Relaxed structures: P63/m Ti3Se4(10-10) on Fm-3m NaBr(110)

2 cells of Ti3Se4(10-10) on 3 of NaBr(110), with [0001] along [1-1-2]; the film is strained by +3.5% and +1.1% in the plane and −1.6% along its normal. The learned potential PET-MAD placed the film on the substrate, for up to three pairs of terminations. DFT then relaxed up to 6 Å on each side of the interface, with the rest of the substrate held and the rest of the film rigid, and the same atoms of each slab alone.

The interface (27 Br, 27 Na, 32 Se and 24 Ti atoms), relaxed in r2SCAN+rVV10:
110
Lattice="4.165 5.8901 0 -8.3299 5.8901 0 0 0 48" pbc="T T F"
Br -4.158 2.943 7.006
Br 0.007 2.943 7.006
Br -4.158 8.834 7.006
Na -4.169 5.89 7.234
Na -0.004 5.89 7.234
Na 4.161 5.89 7.234
Na -2.075 2.946 9.038
Na -6.24 8.836 9.038
Na -2.075 8.836 9.038
Br -6.249 5.889 9.166
Br -2.084 5.889 9.166
Br 2.081 5.889 9.166
Br -4.164 2.944 11.199
Br 0.001 2.944 11.199
Na -4.168 5.889 11.25
Na -0.003 5.889 11.25
Na 4.162 5.889 11.25
Br -4.164 8.834 11.199
Na -2.083 2.945 13.302
Na 2.082 2.945 13.302
Br -6.247 5.89 13.302
Br -2.083 5.89 13.302
Br 2.083 5.89 13.302
Na -2.083 8.835 13.302
Na 0 0 15.385
Br -4.165 2.945 15.385
Br 0 2.945 15.385
Na -4.165 5.89 15.385
Na 0 5.89 15.385
Br -4.165 8.835 15.385
Na -2.083 2.945 17.467
Na 2.082 2.945 17.467
Br -6.247 5.89 17.467
Br -2.083 5.89 17.467
Br 2.083 5.89 17.467
Na -2.083 8.835 17.467
Br -4.16 2.949 19.536
Na 0.011 5.872 19.535
Br -4.172 8.86 19.521
Br 0.036 2.932 19.59
Na -8.321 5.887 19.571
Na -4.194 5.929 19.553
Na -2.103 3.002 21.555
Br -2.107 5.913 21.561
Na -2.025 8.85 21.601
Br -6.247 5.878 21.716
Br 2.081 5.906 21.7
Na -6.168 8.805 21.741
Na -0.148 6.257 23.511
Br -3.97 8.631 23.56
Br -0.207 3.141 23.735
Na -4.169 11.371 23.695
Br -3.853 3.081 23.846
Na -4.257 5.912 23.96
Ti -1.812 2.106 25.694
Ti 0.163 4.376 26.012
Se -0.027 0.475 26.303
Se 2.248 3.317 26.513
Se 0.393 6.774 26.848
Se -1.963 3.988 27.213
Ti 0.122 2.539 27.852
Ti 2.351 5.478 27.919
Se -4.213 10.086 29.347
Se -6.333 7.138 29.372
Se -1.512 1.511 29.613
Se 0.589 4.468 29.597
Se -4.564 3.66 29.72
Se -2.463 6.632 29.722
Ti -2.023 4.084 29.816
Ti 0.092 7.012 29.788
Ti -6.567 5.105 30.91
Ti -4.48 8.062 30.891
Ti 0.486 2.347 31.109
Ti 2.574 5.257 31.109
Ti -4.038 3.304 32.186
Ti -1.956 6.249 32.186
Se -1.508 3.727 32.266
Se 0.575 6.672 32.266
Se -4.575 5.915 32.351
Se -2.493 8.86 32.351
Se 0.214 0.307 32.659
Se 2.296 3.252 32.659
Ti -6.259 4.895 34.055
Ti -4.176 7.84 34.055
Se -4.251 3.47 34.798
Se -2.168 6.415 34.798
Se -6.004 6.924 35.58
Se -3.921 9.87 35.58
Ti -3.992 5.504 36.327
Ti -1.91 8.449 36.327
Se -2.18 4.22 37.834
Se -0.098 7.165 37.834
Se -0.52 0.836 37.906
Se 1.563 3.781 37.906
Se -5.749 4.536 38.005
Se -3.666 7.481 38.005
Ti -6.29 7.128 38.136
Ti -4.208 10.073 38.136
Ti -2.443 2.197 39.402
Ti -0.361 5.142 39.402
Ti -3.773 5.346 39.5
Ti -1.691 8.292 39.5
Ti -0.013 0.483 40.273
Ti 2.069 3.428 40.273
Se -5.829 6.802 40.647
Se -3.747 9.747 40.647
Se -0.42 2.978 40.924
Se 1.662 5.923 40.924
Se -4.049 3.333 41.011
Se -1.967 6.278 41.011

The strained slab of P63/m Ti3Se4(10-10) alone (32 Se and 24 Ti atoms), relaxed in r2SCAN+rVV10:
56
Lattice="4.165 5.8901 0 -8.3299 5.8901 0 0 0 28" pbc="T T F"
Ti -1.961 1.594 6.487
Ti 0.357 4.875 6.489
Se 0.078 0.428 6.785
Se 2.132 3.338 6.789
Se -1.782 3.926 7.518
Se 0.153 6.977 7.73
Ti 2.261 5.488 8.331
Ti 0.25 2.481 8.378
Se -6.293 7.118 9.822
Se -4.221 10.071 9.842
Se -1.474 1.507 10.09
Se 0.599 4.439 10.087
Se -4.533 3.677 10.22
Se -2.465 6.601 10.22
Ti -1.978 4.062 10.264
Ti 0.078 7.026 10.299
Ti -6.561 5.106 11.382
Ti -4.484 8.045 11.382
Ti 0.505 2.307 11.593
Ti 2.572 5.262 11.585
Ti -4.028 3.293 12.675
Ti -1.945 6.238 12.675
Se -1.497 3.715 12.755
Se -4.564 5.904 12.84
Se 0.586 6.66 12.755
Se -2.482 8.849 12.84
Se -8.105 6.185 13.148
Se -6.023 9.13 13.148
Ti -6.248 4.883 14.543
Ti -4.165 7.828 14.543
Se -4.24 3.458 15.287
Se -2.158 6.403 15.287
Se -5.993 6.913 16.069
Se -3.911 9.858 16.069
Ti -3.981 5.492 16.815
Ti -1.899 8.437 16.815
Se -2.169 4.208 18.323
Se -0.087 7.154 18.323
Se -0.509 0.825 18.394
Se 1.574 3.77 18.394
Se -5.738 4.524 18.494
Se -3.655 7.469 18.494
Ti -6.279 7.116 18.625
Ti -4.197 10.061 18.625
Ti -2.432 2.185 19.891
Ti -0.35 5.13 19.891
Ti -3.763 5.335 19.988
Ti -1.68 8.28 19.988
Ti -0.003 0.471 20.762
Ti 2.08 3.416 20.762
Se -5.818 6.79 21.135
Se -3.736 9.735 21.135
Se -0.409 2.966 21.413
Se 1.673 5.911 21.413
Se -4.038 3.321 21.5
Se -1.956 6.266 21.5

The interface (27 Br, 27 Na, 32 Se and 24 Ti atoms), relaxed in r2SCAN+rVV10:
110
Lattice="4.165 5.8901 0 -8.3299 5.8901 0 0 0 48" pbc="T T F"
Br -4.158 2.943 6.839
Br 0.007 2.943 6.839
Br -4.158 8.834 6.839
Na -4.169 5.89 7.067
Na -0.004 5.89 7.067
Na 4.161 5.89 7.067
Na -2.075 2.946 8.871
Na -6.24 8.836 8.871
Na -2.075 8.836 8.871
Br -6.249 5.889 8.999
Br -2.084 5.889 8.999
Br 2.081 5.889 8.999
Br -4.164 2.944 11.032
Br 0.001 2.944 11.032
Br -4.164 8.834 11.032
Na -4.168 5.889 11.083
Na -0.003 5.889 11.083
Na 4.162 5.889 11.083
Na -2.083 2.945 13.135
Na 2.082 2.945 13.135
Br -6.247 5.89 13.135
Br -2.083 5.89 13.135
Br 2.083 5.89 13.135
Na -2.083 8.835 13.135
Na 0 0 15.218
Br -4.165 2.945 15.218
Br 0 2.945 15.218
Na -4.165 5.89 15.218
Na 0 5.89 15.218
Br -4.165 8.835 15.218
Na -2.083 2.945 17.3
Na 2.082 2.945 17.3
Br -6.247 5.89 17.3
Br -2.083 5.89 17.3
Br 2.083 5.89 17.3
Na -2.083 8.835 17.3
Br -4.183 2.957 19.339
Br 0.021 2.95 19.351
Na -8.306 5.906 19.381
Na -4.186 5.885 19.379
Na -0.003 5.904 19.366
Br -4.168 8.843 19.444
Na -2.059 2.947 21.415
Br -2.124 5.925 21.438
Br 2.112 5.871 21.423
Na 2.081 2.962 21.54
Na -2.107 8.861 21.522
Br -6.231 5.92 21.591
Br 0.024 8.728 23.31
Br -0.012 3.005 23.416
Na -0.006 5.87 23.387
Na -0.107 0.19 23.503
Na -4.055 5.651 23.505
Br -4.209 9.056 23.9
Se -0.126 6.26 26.313
Se -3.726 6.534 26.342
Se -2.22 3.34 26.35
Se -1.601 9.584 26.365
Se 3.738 5.783 26.621
Se 1.631 2.782 26.663
Ti -4.109 9.083 26.683
Ti -6.205 6.148 26.961
Ti -0.364 4.215 27.827
Ti 1.715 7.188 27.81
Ti -1.766 7.458 27.879
Ti -3.854 4.445 27.972
Ti -6.242 8.365 29.136
Ti -4.148 11.342 29.118
Se -3.69 8.789 29.164
Se -0.504 2.115 29.313
Se 1.594 5.057 29.301
Se -5.735 5.813 29.341
Se -1.978 5.394 29.465
Se 0.083 8.298 29.484
Ti -0.163 4.087 30.971
Ti 1.919 7.032 30.971
Se 1.844 2.662 31.715
Se 3.927 5.607 31.715
Se -1.991 3.171 32.497
Se 0.091 6.116 32.497
Ti 0.021 1.751 33.243
Ti 2.103 4.696 33.243
Se -6.455 6.338 34.644
Se -4.373 9.283 34.644
Se 0.419 3.676 34.946
Se 2.502 6.621 34.946
Se -2.649 5.86 35.035
Se -0.566 8.805 35.035
Ti -2.2 3.343 35.114
Ti -0.117 6.288 35.114
Ti -4.673 7.299 36.204
Ti -2.59 10.244 36.204
Ti 0.363 1.514 36.423
Ti 2.445 4.459 36.423
Ti -2.101 5.476 37.479
Ti -0.018 8.421 37.479
Se -1.656 2.949 37.577
Se 0.427 5.894 37.577
Se -4.722 5.12 37.661
Se -2.639 8.065 37.661
Se -6.176 8.349 37.972
Se -4.093 11.294 37.972
Ti -4.338 7.053 39.408
Ti -2.255 9.998 39.408
Se -2.255 5.584 40.146
Se -0.172 8.529 40.146
Se -6.261 6.204 40.96
Se -4.179 9.149 40.96
Ti -4.344 4.853 41.223
Ti -2.261 7.798 41.223

The strained slab of P63/m Ti3Se4(10-10) alone (32 Se and 24 Ti atoms), relaxed in r2SCAN+rVV10:
56
Lattice="4.165 5.8901 0 -8.3299 5.8901 0 0 0 28" pbc="T T F"
Se -2.199 3.336 6.547
Se -0.117 6.281 6.547
Se -3.72 6.62 6.576
Se -1.638 9.565 6.576
Se 1.672 2.807 6.881
Se 3.755 5.752 6.881
Ti -6.186 6.155 7.168
Ti -4.103 9.1 7.168
Ti -0.344 4.232 8.03
Ti 1.739 7.177 8.03
Ti -3.824 4.484 8.152
Ti -1.741 7.43 8.152
Ti -6.224 8.39 9.38
Ti -4.141 11.335 9.38
Se -0.488 2.125 9.545
Se 1.595 5.07 9.545
Se -5.72 5.824 9.553
Se -3.637 8.77 9.553
Se -1.966 5.379 9.694
Se 0.117 8.325 9.694
Ti -0.157 4.101 11.215
Ti 1.926 7.046 11.215
Se 1.851 2.676 11.959
Se 3.933 5.621 11.959
Se -1.984 3.185 12.741
Se 0.098 6.13 12.741
Ti 0.027 1.764 13.488
Ti 2.11 4.709 13.488
Se -6.448 6.352 14.889
Se -4.366 9.297 14.889
Se 0.426 3.69 15.19
Se 2.509 6.635 15.19
Se -2.642 5.873 15.279
Se -0.56 8.818 15.279
Ti -2.193 3.356 15.358
Ti -0.111 6.301 15.358
Ti -4.666 7.312 16.449
Ti -2.584 10.257 16.449
Ti 0.369 1.528 16.668
Ti 2.452 4.473 16.668
Ti -2.094 5.489 17.723
Ti -0.012 8.434 17.723
Se -1.649 2.962 17.821
Se 0.433 5.907 17.821
Se -4.715 5.133 17.905
Se -2.633 8.078 17.905
Se -6.169 8.363 18.216
Se -4.087 11.308 18.216
Ti -4.331 7.066 19.652
Ti -2.249 10.011 19.652
Se -2.248 5.598 20.391
Se -0.166 8.543 20.391
Se -6.255 6.218 21.204
Se -4.172 9.163 21.204
Ti -4.337 4.867 21.467
Ti -2.255 7.812 21.467

The interface (27 Br, 27 Na, 32 Se and 24 Ti atoms), relaxed in r2SCAN+rVV10:
110
Lattice="4.165 5.8901 0 -8.3299 5.8901 0 0 0 50.4" pbc="T T F"
Br -4.158 2.943 6.842
Br 0.007 2.943 6.842
Br -4.158 8.834 6.842
Na -4.169 5.89 7.07
Na -0.004 5.89 7.07
Na 4.161 5.89 7.07
Na -2.075 2.946 8.874
Na -6.24 8.836 8.874
Na -2.075 8.836 8.874
Br -6.249 5.889 9.002
Br -2.084 5.889 9.002
Br 2.081 5.889 9.002
Br -4.164 2.944 11.035
Br 0.001 2.944 11.035
Br -4.164 8.834 11.035
Na -4.168 5.889 11.086
Na -0.003 5.889 11.086
Na 4.162 5.889 11.086
Na -2.083 2.945 13.138
Na 2.082 2.945 13.138
Br -6.247 5.89 13.138
Br -2.083 5.89 13.138
Br 2.083 5.89 13.138
Na -2.083 8.835 13.138
Na 0 0 15.221
Br -4.165 2.945 15.221
Br 0 2.945 15.221
Na -4.165 5.89 15.221
Na 0 5.89 15.221
Br -4.165 8.835 15.221
Na -2.083 2.945 17.303
Na 2.082 2.945 17.303
Br -6.247 5.89 17.303
Br -2.083 5.89 17.303
Br 2.083 5.89 17.303
Na -2.083 8.835 17.303
Na 0.005 0.006 19.357
Br 0.001 2.947 19.384
Br -4.175 2.953 19.402
Na -4.167 5.907 19.368
Na 0.003 5.883 19.363
Br -4.163 8.842 19.396
Br 2.106 5.91 21.447
Na -2.133 2.968 21.522
Br -6.267 5.888 21.475
Br -2.074 5.906 21.455
Na 2.09 2.955 21.551
Na -2.064 8.834 21.572
Na -4.175 5.865 23.395
Na 4.152 5.878 23.439
Na 0.057 5.953 23.399
Br -0.078 3.065 23.473
Br -4.129 8.743 23.557
Br -4.158 2.961 23.674
Se 2.495 5.014 25.941
Se -6.984 7.282 26.074
Ti -0.295 0.381 27.535
Ti 1.751 3.279 27.529
Se -6.964 5.025 28.913
Se -4.854 8.014 28.909
Se -0.188 2.476 29.066
Se -3.141 4.564 29.225
Se 1.937 5.388 29.177
Se -1.088 7.528 29.223
Ti -2.764 2.028 29.514
Ti -0.623 5.05 29.516
Ti -5.12 5.963 30.446
Ti -3.05 8.916 30.478
Ti -0.172 0.276 30.648
Ti 1.888 3.19 30.643
Ti -2.621 4.195 31.71
Ti -0.525 7.134 31.696
Se -2.138 1.657 31.901
Se -5.221 3.833 31.899
Se -0.067 4.587 31.902
Se -3.143 6.77 31.9
Se -6.694 7.07 32.188
Se -4.612 10.015 32.188
Ti -4.837 5.769 33.583
Ti -2.754 8.714 33.583
Se -2.829 4.343 34.327
Se -0.747 7.289 34.327
Se -6.664 4.853 35.109
Se -4.582 7.798 35.109
Ti -4.653 3.432 35.855
Ti -2.57 6.377 35.855
Se -2.799 2.13 37.256
Se -0.716 5.075 37.256
Se 1.007 1.651 37.647
Se 3.09 4.596 37.647
Se -4.254 5.357 37.558
Se -2.171 8.303 37.558
Ti -6.863 5.002 37.764
Ti -4.781 7.947 37.764
Ti -1 3.066 38.828
Ti 1.082 6.011 38.828
Ti -4.324 3.202 39.007
Ti -2.241 6.147 39.007
Ti -6.724 7.116 39.965
Ti -4.641 10.061 39.965
Se -6.317 4.617 40.271
Se -4.234 7.562 40.271
Se -0.98 0.845 40.401
Se 1.103 3.79 40.401
Se -2.564 4.168 40.577
Se -0.482 7.113 40.577
Ti -0.889 2.99 41.978
Ti 1.193 5.935 41.978
Se -2.112 1.647 43.59
Se -0.03 4.592 43.59

The strained slab of P63/m Ti3Se4(10-10) alone (32 Se and 24 Ti atoms), relaxed in r2SCAN+rVV10:
56
Lattice="4.165 5.8901 0 -8.3299 5.8901 0 0 0 30.72" pbc="T T F"
Se 0.977 1.649 6.556
Se 3.049 4.601 6.554
Ti -0.294 0.339 8.141
Ti 1.788 3.283 8.141
Se -6.946 5.042 9.511
Se -4.863 7.988 9.511
Se -0.194 2.476 9.72
Se 1.889 5.421 9.721
Se -3.171 4.583 9.842
Se -1.089 7.528 9.842
Ti -2.749 2.074 10.138
Ti -0.665 5.02 10.138
Ti -5.14 5.975 11.077
Ti -3.057 8.921 11.078
Ti -0.189 0.263 11.234
Ti 1.893 3.207 11.234
Ti -2.63 4.202 12.32
Ti -0.548 7.146 12.32
Se -2.155 1.656 12.518
Se -5.239 3.839 12.511
Se -0.073 4.601 12.518
Se -3.157 6.784 12.511
Se -6.718 7.085 12.792
Se -4.635 10.03 12.792
Ti -4.86 5.783 14.187
Ti -2.778 8.728 14.187
Se -2.853 4.358 14.931
Se -0.77 7.303 14.931
Se -6.688 4.867 15.713
Se -4.606 7.812 15.713
Ti -4.676 3.447 16.46
Ti -2.594 6.392 16.46
Se -2.822 2.144 17.86
Se -0.74 5.089 17.86
Se -4.278 5.372 18.162
Se -2.195 8.317 18.162
Se 0.984 1.666 18.251
Se 3.066 4.611 18.251
Ti -6.887 5.017 18.368
Ti -4.804 7.962 18.368
Ti -1.024 3.08 19.432
Ti 1.059 6.026 19.432
Ti -4.347 3.217 19.611
Ti -2.265 6.162 19.611
Ti -6.747 7.131 20.569
Ti -4.665 10.076 20.569
Se -6.34 4.632 20.876
Se -4.258 7.577 20.876
Se -1.003 0.86 21.005
Se 1.079 3.805 21.005
Se -2.588 4.183 21.181
Se -0.505 7.128 21.181
Ti -0.913 3.005 22.582
Ti 1.169 5.95 22.582
Se -2.136 1.662 24.195
Se -0.053 4.607 24.195
